Relaxed structures from a DFT study of these cases:
- a Ga vacancy near the interface of amorphous SiO2 on amorphous InGaZnO4
- a Ga vacancy with added H near the interface of amorphous SiO2 on amorphous InGaZnO4

They can include metastable forms and reference structures, such as a clean host or a free molecule. Learned potentials proposed many of the starting structures, and made any amorphous part.

A periodic cell (Ga19In20O150Si35Zn20, charge +1), relaxed in r2SCAN:
244
Lattice="11 0 0 0 11 0 0 0 26.3236" pbc="T T T"
O 6.877 4.554 0.004
Si 9.314 10.108 0.101
O 7.617 9.989 0.171
O 4.656 10.292 0.308
O 6.7 1.911 0.388
O 9.744 0.569 0.502
O 4.629 3.786 0.581
Zn 0.478 5.778 0.607
O 1.554 7.476 0.558
Zn 8.822 2.175 0.667
O 2.097 2.549 0.74
Ga 6.291 0.181 0.75
O 1.969 10.432 0.823
In 5.447 5.815 0.959
O 9.582 5.998 1.063
O 6.75 7.443 1.184
O 10.006 9.044 1.153
Ga 0.877 8.802 1.897
Zn 3.016 3.926 1.954
In 8.733 7.565 2.016
In 1.828 1.059 2.194
O 9.101 3.184 2.275
O 1.083 4.793 2.275
Zn 4.539 9.502 2.493
O 6.114 10.888 2.53
O 4.344 5.458 2.706
O 2.561 8.518 2.858
Ga 10.693 3.7 2.968
O 6.079 2.94 3.19
O 10.855 7.56 3.16
O 0.688 10.372 3.163
O 3.47 10.985 3.257
O 3.221 2.581 3.375
O 0.571 2.162 3.542
Zn 7.913 2.56 3.632
Zn 3.61 7.064 3.653
Ga 5.596 4.58 3.823
O 8.169 8.575 3.791
In 5.02 1.287 3.906
Zn 0.78 6.005 3.948
O 7.078 5.706 4.012
O 5.067 8.339 4.016
Zn 7.374 10.336 3.955
Ga 2.224 9.922 4.171
O 8.58 0.835 4.329
O 10.256 4.686 4.545
In 10.672 0.623 4.714
Zn 6.687 7.494 4.691
In 9.96 8.245 4.944
O 2.441 6.231 4.957
Ga 2.497 2.288 5.053
O 6.039 10.97 5.297
O 1.854 0.591 5.431
O 4.843 4.689 5.488
O 7.337 3.17 5.646
In 8.284 5.105 5.637
O 2.782 9.064 5.699
O 4.266 2 5.842
Zn 4.95 9.333 5.833
O 10.898 9.826 5.816
O 1.826 3.656 6.092
Zn 10.871 3.735 6.232
O 0.274 7.029 6.195
O 8.622 7.167 6.219
O 10.173 1.91 6.332
Ga 3.167 4.973 6.261
In 7.948 1.235 6.433
Ga 2.015 7.562 6.488
O 6.117 7.893 6.658
Ga 5.638 3.517 6.778
O 8.327 10.229 6.952
In 2.095 10.499 7.278
Ga 4.599 0.921 7.359
O 9.526 4.811 7.366
O 3.248 6.469 7.412
Ga 7.67 8.57 7.506
O 6.693 4.938 7.609
Zn 10.127 9.887 7.638
O 4.35 10.124 7.591
O 6.143 1.811 7.705
Ga 10.194 6.64 7.672
O 3.968 3.958 7.795
Zn 5.335 6.533 7.902
O 1.729 8.591 8.206
O 2.986 1.234 8.313
Zn 10.498 1.728 8.291
O 8.547 2.11 8.44
O 0.431 0.034 8.46
O 9.411 8.171 8.468
Ga 2.594 3.018 8.578
Ga 8.053 4.024 8.614
O 0.758 3.188 8.811
O 0.522 6.048 8.87
O 7.018 9.079 9.216
In 2.439 6.925 9.431
Ga 6.909 1.438 9.568
O 4.679 7.427 9.555
In 4.979 9.486 9.665
Ga 10.874 4.543 9.758
O 6.751 3.281 9.9
O 5.328 0.526 10.035
O 9.067 4.586 10.045
Zn 1.05 9.596 9.963
O 3.3 2.986 10.372
In 8.654 8.937 10.482
Zn 5.069 3.839 10.611
O 2.977 9.968 10.645
O 3.524 5.553 10.677
O 10.324 10.214 10.652
In 3.276 0.974 10.84
O 8.068 1.089 11.018
O 1.469 7.966 11.094
O 6.298 5.498 11.269
O 0.681 4.952 11.37
O 10.147 2.644 11.483
Ga 4.801 6.647 11.5
Ga 10.517 0.815 11.582
In 8.114 3.25 11.636
Zn 2.498 4.234 11.62
O 9.183 7.245 11.555
O 1.323 1.238 11.816
O 4.782 8.42 12.063
O 5.662 2.688 12.288
In 0.15 6.87 12.323
O 7.532 9.402 12.334
O 7.095 5.069 12.408
In 2.721 8.906 12.71
Zn 7.915 0.338 12.835
Zn 0.104 3.814 12.832
O 3.677 1.026 12.952
O 9.879 0.022 13.207
O 4.39 5.697 13.224
Zn 8.447 7.866 13.237
O 6.062 0.168 13.448
Si 5.161 1.544 13.403
Ga 5.824 9.26 13.419
O 2.21 4.256 13.518
O 2.076 6.964 13.504
O 10.235 5.422 13.623
O 10.336 8.364 13.645
O 8.24 2.277 13.662
O 1.292 10.159 13.782
In 1.77 1.332 13.902
In 5.772 4.225 14.017
Si 2.923 5.662 14
Si 10.697 9.869 14.058
O 10.895 2.503 14.172
O 6.83 7.931 14.366
O 4.118 9.3 14.435
O 5.175 2.411 14.746
Si 9.384 2.514 14.818
Si 9.768 5.413 15.178
O 9.053 3.985 15.431
O 8.713 6.628 15.435
O 6.348 5.451 15.458
O 3.277 5.689 15.572
Si 7.087 6.839 15.592
O 10.223 10.052 15.594
O 2.208 1.932 15.759
Si 4.057 9.706 16.032
O 9.43 1.497 16.059
O 0.059 5.55 16.127
O 5.334 10.659 16.253
O 2.715 10.485 16.476
Si 9.373 10.978 16.608
O 7.804 10.631 16.666
Si 2.476 1.011 17.041
O 4.41 3.777 16.993
O 6.667 7.471 17.015
O 4.225 8.443 17.008
Si 3.556 5.135 17.067
Si 6.43 0.199 17.299
O 6.298 1.815 17.395
O 2.087 4.911 17.733
Si 0.553 5.437 17.655
Si 5.264 7.524 17.841
O 3.76 1.457 17.931
Si 4.942 2.562 17.905
O 4.468 6.128 17.971
O 1.228 1.076 18.057
O 9.982 10.768 18.08
O 0.479 6.936 18.272
O 10.569 4.468 18.5
O 6.249 10.629 18.807
Si 10.954 0.713 18.958
O 10.063 2.014 19.314
O 5.688 8.116 19.297
O 5.272 3.131 19.389
O 2.495 8.02 19.626
Si 1.022 7.343 19.726
Si 10.337 3.521 19.791
Si 5.725 9.62 19.941
O 0.433 10.991 20.312
O 4.184 9.908 20.362
O 3.108 4.156 20.468
O 0.034 8.397 20.454
O 1.153 6.013 20.627
O 0.663 3.469 20.712
Si 4.679 3.886 20.67
O 9.103 4.062 20.712
O 5.343 5.352 20.901
Si 3.221 8.732 20.896
Si 1.718 4.596 21.134
Si 0.538 9.71 21.275
O 6.562 9.76 21.315
O 4.003 7.589 21.75
O 2.059 9.432 21.775
O 4.913 3.002 22.003
Si 5.016 6.383 22.104
Si 8.788 3.94 22.293
O 7.496 3.015 22.549
O 6.444 7 22.509
O 10.675 9.953 22.597
O 1.882 4.735 22.732
Si 6.614 10.359 22.839
O 5.963 0.838 22.916
O 8.883 8.054 22.866
Si 6.047 2.437 23
O 10.115 3.403 23.042
O 8.515 5.404 22.997
Si 7.858 6.874 23.237
O 8.194 10.592 23.15
O 4.371 5.52 23.346
Si 9.366 9.522 23.395
Si 2.918 5.04 23.919
O 5.946 9.404 23.947
O 5.724 2.926 24.518
Si 10.551 3.421 24.606
O 0.718 2.322 24.825
O 2.956 3.664 24.795
O 2.406 6.319 24.79
O 7.625 6.915 24.857
O 9.711 9.504 24.972
O 2.844 9.075 25.138
O 2.988 0.909 25.204
O 10.91 4.912 25.201
Si 2.219 2.358 25.447
O 9.128 3.169 25.385
In 8.724 5.271 25.695
In 6.254 8.415 25.68
Si 2.771 7.561 25.766
Si 3.099 10.46 25.975
Si 5.923 3.232 26.089
O 4.331 7.304 26.269

A periodic cell (Ga19In20O150Si35Zn20, charge +2, net moment 1 μB), relaxed in r2SCAN:
244
Lattice="11 0 0 0 11 0 0 0 26.3236" pbc="T T T"
O 6.867 4.54 0.033
Si 9.289 10.126 0.127
O 7.593 9.994 0.223
O 6.674 1.907 0.415
O 4.596 10.309 0.39
O 9.727 0.58 0.552
O 4.605 3.785 0.575
Zn 0.453 5.791 0.614
O 1.546 7.475 0.567
Zn 8.802 2.192 0.678
O 2.036 2.575 0.741
Ga 6.262 0.179 0.787
O 1.889 10.429 0.823
In 5.428 5.816 0.937
O 9.561 6.001 1.1
O 6.748 7.434 1.186
O 9.986 9.05 1.166
Zn 2.983 3.956 1.918
Ga 0.837 8.838 1.874
In 8.71 7.582 2.046
In 1.732 1.083 2.174
O 9.109 3.157 2.322
O 1.047 4.822 2.307
Zn 4.468 9.538 2.468
O 6.08 10.938 2.585
O 4.321 5.486 2.693
O 2.475 8.552 2.877
Ga 10.674 3.733 3.021
O 3.394 0.029 3.212
O 6.061 3.003 3.198
O 10.784 7.59 3.187
O 0.613 10.425 3.18
O 3.171 2.636 3.347
O 0.58 2.216 3.639
Zn 3.531 7.077 3.596
Zn 7.875 2.582 3.653
In 4.934 1.359 3.822
Ga 5.582 4.646 3.82
O 8.113 8.638 3.826
O 7.087 5.744 4.022
Zn 0.719 6.049 3.963
O 5 8.344 3.967
Zn 7.263 10.385 4.067
Ga 2.167 9.977 4.171
O 8.496 0.862 4.42
O 10.254 4.688 4.632
Zn 6.63 7.527 4.637
In 10.625 0.665 4.754
O 2.398 6.244 4.949
Ga 2.428 2.327 5.009
In 9.917 8.309 4.959
O 1.851 0.614 5.427
O 5.765 10.998 5.366
O 4.848 4.801 5.502
O 7.321 3.24 5.67
In 8.292 5.158 5.657
O 2.718 9.087 5.693
O 4.273 2.158 5.756
Zn 4.818 9.234 5.813
O 10.84 9.88 5.86
O 1.868 3.64 6.226
Ga 3.159 5.03 6.225
O 0.238 7.068 6.196
O 8.621 7.217 6.282
O 10.148 1.932 6.408
Zn 10.86 3.756 6.369
In 8.006 1.353 6.511
Ga 1.969 7.594 6.5
O 6.107 7.911 6.615
Ga 5.618 3.533 6.717
Ga 4.694 0.8 7.014
O 8.254 10.308 7.018
In 2.065 10.531 7.302
O 9.473 4.875 7.441
O 3.223 6.488 7.402
Ga 7.636 8.61 7.51
O 4.34 10.077 7.601
O 6.095 1.811 7.663
O 6.626 4.968 7.67
Ga 10.157 6.717 7.681
Zn 10.082 9.961 7.681
O 4.006 3.983 7.863
Zn 5.328 6.599 7.866
O 3.059 1.234 8.095
O 1.712 8.603 8.213
Zn 10.404 1.726 8.43
Ga 2.48 2.942 8.354
O 0.414 0.074 8.508
O 8.454 2.207 8.522
O 9.391 8.237 8.513
O 0.655 3.24 8.688
Ga 7.998 4.125 8.706
O 0.494 6.112 8.88
O 6.967 9.006 9.239
In 2.446 6.921 9.421
Ga 6.765 1.549 9.495
O 4.643 7.438 9.546
In 4.937 9.515 9.643
Zn 4.784 4.064 9.745
Ga 10.83 4.593 9.699
O 6.574 3.39 9.948
Zn 1.04 9.542 9.963
O 5.327 0.535 10.112
O 9.036 4.624 10.143
O 3.162 2.954 10.193
In 8.611 8.967 10.5
O 3.622 5.475 10.627
O 2.945 9.998 10.639
O 10.33 10.144 10.699
In 3.282 1.007 10.809
O 7.852 1.036 11.012
O 1.54 7.899 11.118
O 6.587 5.839 11.241
O 9.883 2.368 11.307
O 0.698 4.824 11.323
Ga 4.814 6.662 11.476
Ga 10.626 0.705 11.647
Zn 2.542 4.128 11.59
O 9.261 7.221 11.598
In 7.893 3.147 11.743
O 1.345 1.345 11.846
O 4.803 8.441 12.034
O 7.05 5.198 12.297
In 0.302 6.742 12.366
O 7.607 9.319 12.371
O 5.853 2.713 12.549
Zn 10.915 3.655 12.62
In 2.769 8.937 12.712
Zn 7.986 0.282 12.931
O 3.747 1.032 12.887
O 4.509 5.76 13.195
O 9.927 10.962 13.245
Zn 8.54 7.867 13.365
Ga 5.866 9.195 13.427
O 6.121 0.096 13.471
Si 5.22 1.465 13.468
O 2.433 4.218 13.488
O 2.151 6.948 13.534
O 10.264 5.341 13.571
O 10.44 8.32 13.569
O 8.325 2.206 13.702
O 1.353 10.172 13.768
In 1.872 1.418 13.928
Si 3.037 5.659 13.966
O 10.954 2.479 14.074
Si 10.779 9.823 14.07
In 5.477 4.092 14.27
O 6.836 7.856 14.376
O 4.17 9.283 14.435
Si 9.495 2.462 14.825
O 5.015 2.208 14.873
Si 9.837 5.356 15.144
O 6.521 5.305 15.387
O 8.774 6.591 15.352
O 9.176 3.924 15.463
O 3.465 5.615 15.529
Si 7.137 6.743 15.568
O 10.265 9.923 15.598
O 2.164 1.912 15.829
O 9.607 1.419 16.037
Si 4.132 9.682 16.04
O 0.124 5.574 16.084
O 5.422 10.613 16.269
O 2.794 10.466 16.478
Si 9.468 10.916 16.61
O 7.887 10.633 16.661
O 4.496 3.762 16.986
O 6.723 7.336 17.005
O 4.307 8.395 16.984
Si 2.525 0.977 17.074
Si 3.618 5.112 17.074
Si 6.51 0.18 17.311
O 6.368 1.797 17.409
Si 0.591 5.439 17.624
O 2.13 4.912 17.674
Si 5.332 7.482 17.842
O 3.827 1.439 17.93
Si 5.007 2.536 17.918
O 4.507 6.102 17.992
O 1.329 0.989 18.15
O 10.071 10.708 18.08
O 0.51 6.931 18.253
O 10.615 4.458 18.463
O 6.336 10.61 18.818
Si 10.999 0.68 18.982
O 10.105 2.002 19.251
O 5.769 8.097 19.279
O 5.307 3.129 19.396
O 2.515 8.015 19.603
Si 1.043 7.339 19.714
Si 10.366 3.505 19.753
Si 5.777 9.599 19.936
O 4.226 9.883 20.312
O 0.383 10.999 20.383
O 3.127 4.154 20.453
O 0.062 8.389 20.456
O 1.171 6.001 20.603
O 0.681 3.456 20.691
Si 4.697 3.881 20.674
O 9.124 4.03 20.674
O 5.365 5.343 20.916
Si 3.247 8.73 20.867
Si 1.732 4.586 21.118
Si 0.557 9.694 21.3
O 6.575 9.739 21.331
O 4.013 7.583 21.73
O 2.098 9.444 21.75
O 4.909 2.995 22.01
Si 5.019 6.38 22.107
Si 8.793 3.942 22.255
O 7.496 3.026 22.529
O 6.433 7.015 22.533
O 1.885 4.73 22.719
O 10.732 9.889 22.657
Si 6.646 10.367 22.841
O 5.985 0.84 22.913
O 8.519 5.414 22.932
O 8.878 8.059 22.885
Si 6.057 2.439 22.996
O 10.106 3.412 23.037
O 8.231 10.607 23.122
Si 7.862 6.865 23.226
O 4.364 5.523 23.35
Si 9.379 9.521 23.409
Si 2.908 5.041 23.913
O 5.986 9.436 23.98
O 5.736 2.924 24.52
Si 10.527 3.425 24.601
O 0.692 2.322 24.819
O 2.936 3.668 24.798
O 2.395 6.32 24.791
O 7.631 6.882 24.853
O 9.671 9.522 24.999
O 2.961 0.916 25.242
O 10.885 4.913 25.215
O 2.83 9.083 25.157
Si 2.188 2.369 25.446
O 9.107 3.168 25.389
In 8.714 5.267 25.724
In 6.287 8.395 25.673
Si 2.759 7.561 25.767
Si 3.055 10.464 26.003
Si 5.908 3.226 26.093
O 4.325 7.314 26.267

A periodic cell (Ga19In20O150Si35Zn20, charge +3), relaxed in r2SCAN:
244
Lattice="11 0 0 0 11 0 0 0 26.3236" pbc="T T T"
O 6.875 4.541 0.011
Si 9.297 10.126 0.111
O 7.603 9.996 0.204
O 6.691 1.909 0.43
O 4.614 10.295 0.387
O 9.729 0.577 0.57
O 4.623 3.782 0.594
Zn 0.457 5.787 0.608
O 1.546 7.472 0.57
Zn 8.805 2.189 0.695
O 2.056 2.567 0.745
Ga 6.277 0.177 0.787
O 1.907 10.42 0.824
In 5.442 5.815 0.936
O 9.559 5.994 1.078
O 9.995 9.048 1.148
O 6.74 7.448 1.197
Zn 2.998 3.947 1.921
Ga 0.851 8.832 1.865
In 8.714 7.583 2.024
In 1.753 1.075 2.172
O 9.112 3.15 2.334
O 1.054 4.813 2.299
Zn 4.479 9.528 2.461
O 6.092 10.922 2.585
O 4.33 5.484 2.695
O 2.496 8.543 2.877
Ga 10.689 3.722 3.018
O 3.41 0.019 3.214
O 6.071 2.988 3.207
O 10.798 7.582 3.172
O 0.63 10.413 3.172
O 3.187 2.631 3.362
O 0.587 2.201 3.63
Zn 3.544 7.067 3.599
Zn 7.883 2.576 3.671
In 4.949 1.343 3.827
Ga 5.58 4.631 3.818
O 8.127 8.626 3.816
Zn 0.736 6.042 3.946
O 7.089 5.724 4.019
O 5.011 8.342 3.982
Zn 7.282 10.371 4.061
Ga 2.18 9.965 4.168
O 8.508 0.852 4.423
O 10.264 4.682 4.622
Zn 6.65 7.511 4.628
In 10.636 0.645 4.735
Ga 2.45 2.312 5.023
O 2.408 6.232 4.952
In 9.927 8.284 4.951
O 1.865 0.6 5.428
O 5.786 10.971 5.368
O 4.852 4.775 5.502
O 7.337 3.212 5.676
In 8.292 5.145 5.653
O 2.742 9.071 5.69
O 4.297 2.132 5.772
Zn 4.834 9.223 5.815
O 10.872 9.857 5.838
O 1.879 3.622 6.239
Ga 3.169 5.016 6.233
O 0.245 7.049 6.198
Zn 10.872 3.755 6.34
O 8.62 7.204 6.269
O 10.174 1.918 6.391
In 8.015 1.326 6.524
Ga 1.979 7.575 6.493
O 6.112 7.896 6.609
Ga 5.629 3.508 6.717
Ga 4.719 0.793 7.047
O 8.291 10.272 6.97
In 2.097 10.51 7.292
O 9.485 4.854 7.423
O 3.233 6.477 7.407
Ga 7.655 8.588 7.492
O 6.641 4.952 7.648
O 4.367 10.057 7.594
O 6.129 1.785 7.694
Ga 10.179 6.682 7.688
Zn 10.11 9.921 7.651
O 4.022 3.964 7.866
Zn 5.338 6.581 7.863
O 3.073 1.211 8.106
O 1.717 8.595 8.206
Zn 10.438 1.713 8.38
Ga 2.503 2.925 8.37
O 0.429 0.049 8.495
O 8.505 2.182 8.515
O 9.423 8.221 8.49
O 0.684 3.2 8.732
Ga 8.01 4.087 8.668
O 0.504 6.061 8.884
O 7 9.025 9.214
In 2.438 6.921 9.421
O 4.675 7.423 9.549
Ga 6.795 1.516 9.571
Zn 4.821 4.055 9.74
Ga 10.849 4.544 9.746
In 4.967 9.492 9.656
O 6.6 3.379 9.931
Zn 1.053 9.584 9.967
O 5.322 0.506 10.118
O 9.043 4.558 10.119
O 3.196 2.942 10.207
In 8.654 8.937 10.476
O 3.631 5.476 10.591
O 2.959 9.983 10.635
O 10.336 10.22 10.671
In 3.311 0.991 10.823
O 7.958 1.115 11.014
O 1.502 7.938 11.087
O 0.718 4.9 11.34
O 6.612 5.83 11.332
O 10.104 2.577 11.5
Ga 4.843 6.635 11.473
Ga 10.602 0.787 11.635
Zn 2.556 4.154 11.55
O 9.208 7.248 11.561
In 8.034 3.198 11.679
O 1.376 1.281 11.847
O 4.792 8.414 12.049
In 0.185 6.828 12.316
O 7.57 9.393 12.336
O 7.07 5.112 12.392
O 5.866 2.638 12.464
In 2.747 8.899 12.71
Zn 7.958 0.315 12.849
Zn 0.121 3.759 12.783
O 3.758 1 12.921
O 4.418 5.69 13.158
O 9.911 10.982 13.216
Zn 8.493 7.863 13.252
O 2.276 4.214 13.45
Ga 5.838 9.217 13.431
O 6.13 0.106 13.539
Si 5.226 1.471 13.466
O 2.1 6.934 13.484
O 10.272 5.372 13.597
O 10.391 8.335 13.635
O 8.317 2.197 13.691
O 1.329 10.157 13.777
In 1.863 1.325 13.915
Si 2.951 5.632 13.955
In 5.647 4.167 14.065
Si 10.741 9.838 14.077
O 10.964 2.483 14.163
O 6.85 7.879 14.33
O 4.142 9.283 14.436
O 5.065 2.338 14.81
Si 9.458 2.473 14.84
Si 9.803 5.381 15.159
O 9.104 3.947 15.42
O 6.408 5.383 15.403
O 8.738 6.597 15.383
O 3.355 5.604 15.514
Si 7.11 6.787 15.562
O 10.252 10.006 15.604
O 2.249 1.95 15.781
Si 4.088 9.697 16.038
O 9.543 1.465 16.08
O 0.082 5.546 16.113
O 5.366 10.643 16.265
O 2.744 10.497 16.451
Si 9.419 10.945 16.628
O 7.841 10.646 16.654
O 4.446 3.756 17.005
O 6.672 7.425 16.971
O 4.241 8.43 17.006
Si 2.505 1.002 17.066
Si 3.578 5.108 17.052
Si 6.466 0.188 17.313
O 6.321 1.803 17.41
O 2.102 4.904 17.691
Si 0.567 5.431 17.65
Si 5.286 7.504 17.83
Si 4.973 2.551 17.937
O 4.482 6.112 17.944
O 1.237 1.064 18.047
O 3.783 1.446 17.953
O 10.014 10.731 18.101
O 0.492 6.926 18.268
O 10.589 4.454 18.491
O 6.295 10.607 18.812
Si 10.968 0.704 18.972
O 10.074 2.008 19.302
O 5.727 8.094 19.275
O 5.286 3.122 19.417
O 2.505 7.999 19.627
Si 1.025 7.338 19.729
Si 10.345 3.516 19.791
Si 5.747 9.595 19.936
O 0.464 0.003 20.325
O 4.2 9.884 20.326
O 0.046 8.406 20.449
O 3.109 4.168 20.458
O 1.138 6.006 20.631
O 0.666 3.46 20.717
Si 4.676 3.889 20.687
O 9.107 4.053 20.711
O 5.352 5.349 20.919
Si 3.233 8.723 20.888
Si 1.718 4.593 21.135
Si 0.558 9.71 21.28
O 6.557 9.731 21.326
O 4.017 7.59 21.753
O 2.079 9.431 21.772
O 4.886 3.011 22.029
Si 5.024 6.385 22.116
Si 8.779 3.942 22.289
O 6.449 7.008 22.527
O 7.475 3.035 22.553
O 10.691 9.955 22.602
O 1.89 4.728 22.735
Si 6.615 10.364 22.834
O 5.959 0.839 22.891
O 8.894 8.062 22.888
Si 6.035 2.436 23.002
O 8.525 5.407 23.007
O 10.094 3.389 23.054
O 8.196 10.602 23.134
Si 7.868 6.879 23.24
O 4.375 5.53 23.366
Si 9.372 9.541 23.391
Si 2.921 5.037 23.922
O 5.95 9.434 23.974
O 5.722 2.894 24.536
Si 10.544 3.408 24.607
O 0.713 2.314 24.823
O 2.954 3.664 24.808
O 2.396 6.308 24.806
O 7.63 6.917 24.866
O 9.699 9.558 24.977
O 2.98 0.909 25.245
O 10.892 4.906 25.206
O 2.837 9.075 25.157
Si 2.21 2.362 25.449
O 9.136 3.161 25.421
In 8.715 5.273 25.688
In 6.264 8.407 25.674
Si 2.763 7.554 25.77
Si 3.07 10.455 25.999
Si 5.917 3.22 26.098
O 4.325 7.31 26.277

A periodic cell (Ga19In20O150Si35Zn20, charge +4, net moment 1 μB), relaxed in r2SCAN:
244
Lattice="11 0 0 0 11 0 0 0 26.3236" pbc="T T T"
O 7.624 9.953 0.142
Si 9.31 10.089 0.062
O 4.692 10.238 0.241
O 6.727 1.879 0.416
O 9.726 0.556 0.511
O 1.562 7.452 0.547
O 4.659 3.738 0.614
Zn 0.453 5.783 0.572
Ga 6.292 0.139 0.729
Zn 8.812 2.162 0.661
O 2.166 2.477 0.765
O 2.023 10.368 0.844
In 5.419 5.784 0.92
O 9.542 6.015 0.991
O 10.011 9.054 1.137
O 6.625 7.485 1.177
Ga 0.963 8.778 1.849
In 8.627 7.598 1.852
Zn 3.045 3.853 1.965
In 1.913 0.996 2.223
O 1.084 4.721 2.19
O 9.079 3.197 2.255
O 6.111 10.807 2.516
Zn 4.629 9.408 2.555
O 4.329 5.408 2.695
O 2.783 8.474 2.832
Ga 10.734 3.608 2.896
O 0.018 7.52 3.077
O 6.057 2.861 3.212
O 0.773 10.255 3.186
O 3.542 10.942 3.33
O 0.513 2.032 3.404
O 3.21 2.559 3.495
Zn 7.897 2.473 3.558
Zn 3.71 6.998 3.71
O 8.191 8.567 3.671
Ga 5.569 4.525 3.798
Zn 0.865 5.927 3.806
Zn 7.437 10.316 3.883
In 5.066 1.215 4.006
O 7.035 5.654 3.951
O 5.207 8.219 4.221
Ga 2.304 9.827 4.156
O 8.61 0.82 4.325
O 10.406 4.557 4.524
In 10.709 0.606 4.706
Zn 6.87 7.443 4.836
In 10.013 8.189 4.771
O 2.43 6.184 4.937
Ga 2.635 2.223 5.213
O 6.182 10.898 5.309
In 8.442 4.949 5.391
O 1.835 0.576 5.473
O 4.819 4.623 5.484
O 7.35 3.146 5.615
O 2.748 9.008 5.727
O 8.54 7.013 5.78
O 10.692 9.816 5.775
Zn 5.037 9.347 5.937
O 4.348 1.915 5.994
O 0.163 7.014 6.174
O 1.939 3.563 6.335
Zn 10.94 3.702 6.312
Ga 3.197 5.008 6.28
In 7.96 1.244 6.426
O 10.178 1.892 6.358
Ga 1.908 7.515 6.444
Ga 5.678 3.481 6.736
O 6.28 7.928 6.824
O 9.488 4.821 7.29
In 2.151 10.496 7.282
O 8.276 10.474 7.444
O 2.946 6.384 7.454
Zn 10.139 9.802 7.622
O 4.341 10.145 7.621
Ga 4.642 0.962 7.738
O 6.229 1.866 7.734
O 6.677 4.87 7.675
Ga 10.135 6.594 7.677
Ga 7.586 8.811 7.804
O 4.084 3.966 7.928
Zn 5.74 6.527 8.237
O 1.591 8.652 8.21
Zn 10.446 1.706 8.329
O 9.274 8.117 8.281
O 0.407 0.033 8.443
O 2.884 1.279 8.364
O 8.573 2.217 8.537
Ga 2.483 3.091 8.459
Ga 8.086 4.068 8.617
O 0.656 3.228 8.809
O 0.374 6.082 8.943
O 4.471 7.566 9.28
In 2.254 6.978 9.402
O 6.904 9.027 9.514
Ga 6.964 1.479 9.588
O 5.208 0.66 9.805
Zn 4.957 4.178 9.79
Ga 10.789 4.543 9.834
In 4.876 9.548 9.815
Zn 1.01 9.666 9.952
O 6.71 3.283 10.082
O 8.981 4.77 10.052
O 3.285 3.14 10.278
O 5.895 5.921 10.282
O 10.362 10.388 10.63
O 2.926 10.1 10.669
In 3.178 1.139 10.796
O 3.245 5.815 10.771
In 8.468 9.495 10.778
O 7.929 0.676 10.967
O 1.394 8.114 11.121
O 10.015 2.723 11.417
O 0.639 4.976 11.403
Ga 4.705 6.644 11.519
Ga 10.525 0.971 11.611
Zn 2.493 4.261 11.598
O 9.25 7.542 11.559
In 8.094 3.429 11.691
O 1.302 1.445 11.84
O 4.771 8.462 11.993
In 0.241 6.866 12.356
O 5.752 2.699 12.531
In 2.701 8.982 12.711
O 7.533 9.389 12.662
O 7.433 5.126 12.782
O 3.637 1.052 12.911
Zn 0.088 3.839 12.86
Zn 7.862 0.428 13.011
O 9.855 0.062 13.144
O 4.486 5.69 13.176
Si 5.095 1.477 13.447
Zn 8.401 7.765 13.422
O 5.987 0.144 13.532
O 2.264 4.273 13.502
O 2.159 6.979 13.478
O 10.312 8.399 13.542
Ga 5.788 9.204 13.502
O 10.204 5.492 13.622
O 8.251 2.294 13.678
O 1.254 10.223 13.75
In 1.745 1.393 13.925
Si 2.994 5.662 13.978
Si 10.661 9.911 14.007
In 5.882 4.301 14.061
O 10.897 2.523 14.197
O 6.625 7.765 14.413
O 4.059 9.289 14.435
O 5.079 2.486 14.727
Si 9.387 2.537 14.847
Si 9.742 5.453 15.187
O 9.046 4.017 15.427
O 8.651 6.667 15.382
O 3.384 5.662 15.534
O 10.152 10.051 15.529
O 6.368 5.34 15.66
Si 7.015 6.788 15.682
O 2.358 1.916 15.755
O 9.411 1.502 16.064
O 0.018 5.622 16.134
Si 4.013 9.675 16.053
O 5.282 10.647 16.237
O 2.674 10.457 16.507
O 7.764 10.627 16.613
Si 9.334 10.972 16.588
O 4.384 3.723 17.013
O 4.209 8.405 17.004
Si 2.482 0.99 17.074
Si 3.555 5.101 17.057
O 6.649 7.452 17.095
Si 6.396 0.171 17.286
O 6.254 1.788 17.37
O 2.061 4.886 17.649
Si 0.541 5.453 17.656
Si 5.222 7.497 17.892
O 1.167 1.123 17.984
O 3.744 1.416 17.998
Si 4.926 2.533 17.957
O 4.436 6.093 17.988
O 9.957 10.761 18.047
O 0.524 6.94 18.288
O 10.55 4.483 18.491
O 6.232 10.586 18.78
Si 10.917 0.727 18.925
O 10.023 2.024 19.29
O 5.623 8.098 19.34
O 5.291 3.115 19.418
O 2.521 8.026 19.666
Si 10.307 3.53 19.781
Si 1.051 7.339 19.752
Si 5.711 9.614 19.951
O 0.442 10.994 20.251
O 3.082 4.094 20.427
O 4.191 9.935 20.41
O 0.048 8.391 20.46
O 1.179 5.999 20.644
O 0.63 3.458 20.7
Si 4.655 3.884 20.678
O 9.088 4.082 20.724
O 5.269 5.372 20.895
Si 3.22 8.76 20.941
Si 1.712 4.559 21.12
Si 0.532 9.731 21.246
O 6.595 9.758 21.294
O 3.995 7.625 21.816
O 2.042 9.473 21.787
O 4.893 3.033 22.032
Si 4.993 6.393 22.116
Si 8.781 3.937 22.301
O 6.45 6.971 22.489
O 10.629 10.003 22.538
O 7.482 3.028 22.567
O 1.899 4.652 22.724
Si 6.595 10.363 22.812
O 5.948 0.84 22.871
O 8.887 8.047 22.866
Si 6.033 2.434 22.996
O 10.105 3.363 23.042
O 8.526 5.388 23.078
Si 7.85 6.881 23.238
O 8.161 10.581 23.195
O 4.365 5.529 23.372
Si 9.361 9.528 23.368
Si 2.917 5.004 23.911
O 5.888 9.404 23.895
O 5.728 2.872 24.538
Si 10.58 3.378 24.584
O 2.974 3.649 24.826
O 2.337 6.275 24.768
O 0.746 2.303 24.853
O 7.593 6.947 24.861
O 9.754 9.523 24.942
O 2.831 9.04 25.112
O 2.996 0.867 25.203
O 10.888 4.892 25.172
O 9.177 3.147 25.416
Si 2.257 2.325 25.46
In 8.697 5.263 25.601
In 6.155 8.416 25.625
Si 2.751 7.519 25.716
Si 3.121 10.414 25.949
Si 5.942 3.194 26.096
O 4.308 7.237 26.194
O 6.891 4.527 26.321
